Relaxed structures: Pm-3m TmTl(111) on Fm-3m Au(111)

1 cell of TmTl(111) on 3 of Au(111), with [1-10] along [1-21]; the film is strained by −4.0% and −4.0% in the plane and +6.9% along its normal. The learned potential PET-MAD placed the film on the substrate, for up to three pairs of terminations. DFT then relaxed up to 6 Å on each side of the interface, with the rest of the substrate held and the rest of the film rigid, and the same atoms of each slab alone.

The interface (15 Au, 6 Tl and 6 Tm atoms), relaxed in r2SCAN+rVV10:
27
Lattice="0 5.0357 0 -4.361 -2.5178 0 0 0 38.4" pbc="T T F"
Au -4.359 -0.842 6.682
Au -2.906 1.676 6.682
Au -1.452 4.194 6.682
Au -2.907 -0.004 9.109
Au -1.454 2.514 9.109
Au 0 5.032 9.109
Au -2.907 -1.679 11.48
Au -1.454 0.839 11.48
Au 0 3.357 11.48
Au -4.311 -0.82 13.812
Au -2.877 1.643 13.818
Au -1.449 -0.831 13.911
Au -1.373 2.416 16.198
Au -4.203 2.553 16.169
Au -2.795 -0.056 16.802
Tm -0.568 3.763 18.526
Tl -2.019 1.246 19.608
Tm -3.482 -1.296 20.847
Tl -0.561 3.753 22.164
Tm -2.018 1.226 23.286
Tl -3.458 -1.272 24.47
Tm -0.55 3.764 25.613
Tl -2.002 1.248 26.828
Tm -3.459 -1.27 27.978
Tl -0.553 3.767 29.38
Tm -2.003 1.251 30.407
Tl -3.455 -1.269 31.41

The strained slab of Pm-3m TmTl(111) alone (6 Tl and 6 Tm atoms), relaxed in r2SCAN+rVV10:
12
Lattice="0 5.0357 0 -4.361 -2.5178 0 0 0 25.92" pbc="T T F"
Tm -0.527 3.755 6.881
Tl -1.983 1.232 7.477
Tm -3.436 -1.284 8.868
Tl -0.527 3.754 10.129
Tm -1.98 1.237 11.204
Tl -3.426 -1.267 12.377
Tm -0.518 3.768 13.52
Tl -1.971 1.252 14.735
Tm -3.427 -1.265 15.885
Tl -0.522 3.771 17.287
Tm -1.971 1.255 18.314
Tl -3.423 -1.264 19.317

The interface (15 Au, 6 Tl and 6 Tm atoms), relaxed in r2SCAN+rVV10:
27
Lattice="0 5.0357 0 -4.361 -2.5178 0 0 0 38.4" pbc="T T F"
Au -4.359 -0.842 7.078
Au -2.906 1.676 7.078
Au -1.452 4.194 7.078
Au -2.907 -0.004 9.506
Au -1.454 2.514 9.506
Au 0 5.032 9.506
Au -2.907 -1.679 11.877
Au -1.454 0.839 11.877
Au 0 3.357 11.877
Au -2.896 1.674 14.237
Au -1.449 4.189 14.239
Au -4.349 -0.855 14.251
Au -0.09 -0.044 16.687
Au -2.915 0.076 16.667
Au -1.388 2.463 16.664
Tl -2.896 3.33 18.922
Tm -4.348 0.817 19.193
Tl -1.429 0.818 20.789
Tm -2.876 3.337 21.91
Tl -4.341 0.809 22.981
Tm -1.428 0.826 24.176
Tl -2.881 3.344 25.319
Tm -4.336 0.826 26.517
Tl -1.43 0.827 27.686
Tm -2.887 3.344 28.926
Tl -4.341 0.825 30.307
Tm -1.433 0.827 31.085

The strained slab of Pm-3m TmTl(111) alone (6 Tl and 6 Tm atoms), relaxed in r2SCAN+rVV10:
12
Lattice="0 5.0357 0 -4.361 -2.5178 0 0 0 25.92" pbc="T T F"
Tl -2.919 3.321 6.804
Tm -0.009 3.327 7.878
Tl -1.463 0.808 8.783
Tm -2.911 3.335 10.189
Tl -0.012 3.321 11.268
Tm -1.458 0.816 12.415
Tl -2.912 3.334 13.558
Tm -0.006 3.333 14.756
Tl -1.46 0.817 15.925
Tm -2.917 3.334 17.165
Tl -0.01 3.332 18.546
Tm -1.464 0.817 19.324
